Relaxed structures: R-3m Sb(01-15) on Fm-3m Fe3Si(100)

3 cells of Sb(01-15) on 6 of Fe3Si(100), with [12-3-1] along [011]; the film is strained by +4.2% and −4.5% in the plane and −0.6% along its normal. The learned potential PET-MAD placed the film on the substrate, for up to three pairs of terminations. DFT then relaxed up to 6 Å on each side of the interface, with the rest of the substrate held and the rest of the film rigid, and the same atoms of each slab alone.

The interface (Fe90Sb36Si30), relaxed in r2SCAN+rVV10:
156
Lattice="-7.9316 0 0 -3.9658 -11.8975 0 0 0 38.4" pbc="T T F"
Fe -9.915 -9.915 6.86
Fe -5.949 -9.915 6.86
Si -7.932 -7.932 6.86
Si -3.966 -7.932 6.86
Fe -5.949 -5.949 6.86
Fe -1.983 -5.949 6.86
Si -7.932 -3.966 6.86
Si -3.966 -3.966 6.86
Fe -5.949 -1.983 6.86
Fe -1.983 -1.983 6.86
Si -3.966 0 6.86
Si 0 0 6.86
Fe -7.932 -9.915 8.262
Fe -3.966 -9.915 8.262
Fe -9.915 -7.932 8.262
Fe -5.949 -7.932 8.262
Fe -7.932 -5.949 8.262
Fe -3.966 -5.949 8.262
Fe -5.949 -3.966 8.262
Fe -1.983 -3.966 8.262
Fe -7.932 -1.983 8.262
Fe -3.966 -1.983 8.262
Fe -5.949 0 8.262
Fe -1.983 0 8.262
Si -9.915 -9.915 9.664
Si -5.949 -9.915 9.664
Fe -7.932 -7.932 9.664
Fe -3.966 -7.932 9.664
Si -5.949 -5.949 9.664
Si -1.983 -5.949 9.664
Fe -7.932 -3.966 9.664
Fe -3.966 -3.966 9.664
Si -5.949 -1.983 9.664
Si -1.983 -1.983 9.664
Fe -3.966 0 9.664
Fe 0 0 9.664
Fe -7.932 -9.915 11.066
Fe -3.966 -9.915 11.066
Fe -9.915 -7.932 11.066
Fe -5.949 -7.932 11.066
Fe -7.932 -5.949 11.066
Fe -3.966 -5.949 11.066
Fe -5.949 -3.966 11.066
Fe -1.983 -3.966 11.066
Fe -7.932 -1.983 11.066
Fe -3.966 -1.983 11.066
Fe -5.949 0 11.066
Fe -1.983 0 11.066
Fe -9.915 -9.915 12.469
Fe -5.949 -9.915 12.469
Si -7.932 -7.932 12.469
Si -3.966 -7.932 12.469
Fe -5.949 -5.949 12.469
Fe -1.983 -5.949 12.469
Si -7.932 -3.966 12.469
Si -3.966 -3.966 12.469
Fe -5.949 -1.983 12.469
Fe -1.983 -1.983 12.469
Si -3.966 0 12.469
Si 0 0 12.469
Fe -7.932 -9.915 13.871
Fe -3.966 -9.915 13.871
Fe -9.915 -7.932 13.871
Fe -5.949 -7.932 13.871
Fe -7.932 -5.949 13.871
Fe -3.966 -5.949 13.871
Fe -5.949 -3.966 13.871
Fe -1.983 -3.966 13.871
Fe -7.932 -1.983 13.871
Fe -3.966 -1.983 13.871
Fe -5.949 0 13.871
Fe -1.983 0 13.871
Si -9.915 -9.921 15.262
Si -5.952 -9.914 15.276
Fe -7.928 -7.923 15.267
Fe -3.969 -7.933 15.268
Si -5.949 -5.938 15.257
Si -1.986 -5.946 15.276
Fe -7.933 -3.963 15.279
Fe -3.961 -3.966 15.283
Si -5.946 -1.988 15.267
Si -1.979 -1.991 15.252
Fe -3.965 -0.005 15.271
Fe -0.005 -0.011 15.271
Fe -7.933 -9.904 16.671
Fe -3.971 -9.928 16.672
Fe -9.924 -7.943 16.664
Fe -5.937 -7.892 16.686
Fe -3.981 -5.951 16.689
Fe -7.924 -5.924 16.684
Fe -5.934 -3.972 16.702
Fe -1.99 -3.954 16.725
Fe -7.956 -1.999 16.697
Fe -3.922 -1.987 16.706
Fe -5.94 -0.002 16.671
Fe -2.001 -0.029 16.686
Si -7.935 -11.854 18.046
Fe -9.918 -9.928 18.048
Fe -5.951 -9.908 18.03
Si -3.958 -7.958 18.013
Si -7.933 -7.881 17.961
Fe -5.936 -1.963 18.002
Si -0.019 -0.029 17.989
Fe -9.927 -5.995 18.054
Fe -5.952 -5.936 18.144
Si -7.916 -3.972 18.075
Si -3.961 -3.999 18.118
Fe -1.97 -1.978 18.194
Fe -3.972 -10.054 19.496
Fe -7.935 -9.682 19.499
Fe -1.968 -4.092 19.5
Fe -5.929 -11.766 19.607
Fe -9.848 -7.96 19.64
Fe -5.969 -7.994 19.619
Fe -7.985 -5.95 19.634
Fe -5.941 -3.829 19.565
Fe -6.006 -0.041 19.642
Fe -3.954 -6.028 19.663
Fe -7.723 -1.981 19.657
Fe -4.133 -1.937 19.655
Sb -1.964 -2.157 21.133
Sb -7.934 -11.473 21.313
Sb -3.97 -8.291 21.352
Sb -5.971 -5.654 21.379
Sb -3.984 -11.639 21.538
Sb -2.037 -5.701 21.454
Sb -7.899 -8.131 21.605
Sb -5.888 -2.291 21.644
Sb -3.499 -5.178 23.975
Sb -10.102 -11.655 24.109
Sb -4.648 -7.838 24.144
Sb -7.167 -11.223 24.215
Sb -2.284 -2 24.154
Sb -6.744 -4.076 25.031
Sb -8.153 -8.025 25.19
Sb -10.647 -9.318 25.743
Sb -7.81 -1.529 25.739
Sb -9.168 -5.441 25.84
Sb -5.8 -10.794 27.294
Sb -4.478 -6.828 27.294
Sb -3.156 -2.862 27.294
Sb -6.896 -8.249 28.071
Sb -5.574 -4.284 28.071
Sb -4.252 -0.318 28.071
Sb -9.968 -9.633 29.087
Sb -8.646 -5.668 29.087
Sb -7.324 -1.702 29.087
Sb -4.436 -11.063 29.834
Sb -3.114 -7.097 29.834
Sb -1.792 -3.131 29.834
Sb -6.305 -8.448 30.953
Sb -4.983 -4.482 30.953
Sb -3.661 -0.517 30.953
Sb -8.706 -9.854 31.657
Sb -7.384 -5.888 31.657
Sb -6.062 -1.922 31.657

The strained slab of R-3m Sb(01-15) alone (Sb36), relaxed in r2SCAN+rVV10:
36
Lattice="-7.9316 0 0 -3.9658 -11.8975 0 0 0 24" pbc="T T F"
Sb -8.283 -10.213 6.897
Sb -6.96 -6.247 6.895
Sb -5.639 -2.282 6.896
Sb -10.673 -11.627 7.588
Sb -9.351 -7.659 7.588
Sb -8.03 -3.694 7.587
Sb -4.66 -8.991 8.704
Sb -3.339 -5.025 8.703
Sb -2.016 -1.06 8.704
Sb -7.02 -10.449 9.482
Sb -5.699 -6.483 9.481
Sb -4.377 -2.517 9.481
Sb -10.093 -11.798 10.47
Sb -8.771 -7.833 10.47
Sb -7.45 -3.867 10.469
Sb -3.253 -9.258 11.203
Sb -1.932 -5.292 11.201
Sb -0.609 -1.326 11.202
Sb -6.091 -10.529 12.709
Sb -4.769 -6.563 12.709
Sb -3.447 -2.597 12.709
Sb -7.187 -7.984 13.486
Sb -5.865 -4.019 13.486
Sb -4.543 -0.053 13.486
Sb -10.259 -9.368 14.502
Sb -8.937 -5.402 14.502
Sb -7.615 -1.437 14.502
Sb -4.727 -10.798 15.249
Sb -3.405 -6.832 15.249
Sb -2.083 -2.866 15.249
Sb -6.596 -8.183 16.367
Sb -5.274 -4.217 16.367
Sb -3.952 -0.252 16.367
Sb -8.996 -9.589 17.072
Sb -7.675 -5.623 17.072
Sb -6.353 -1.657 17.072
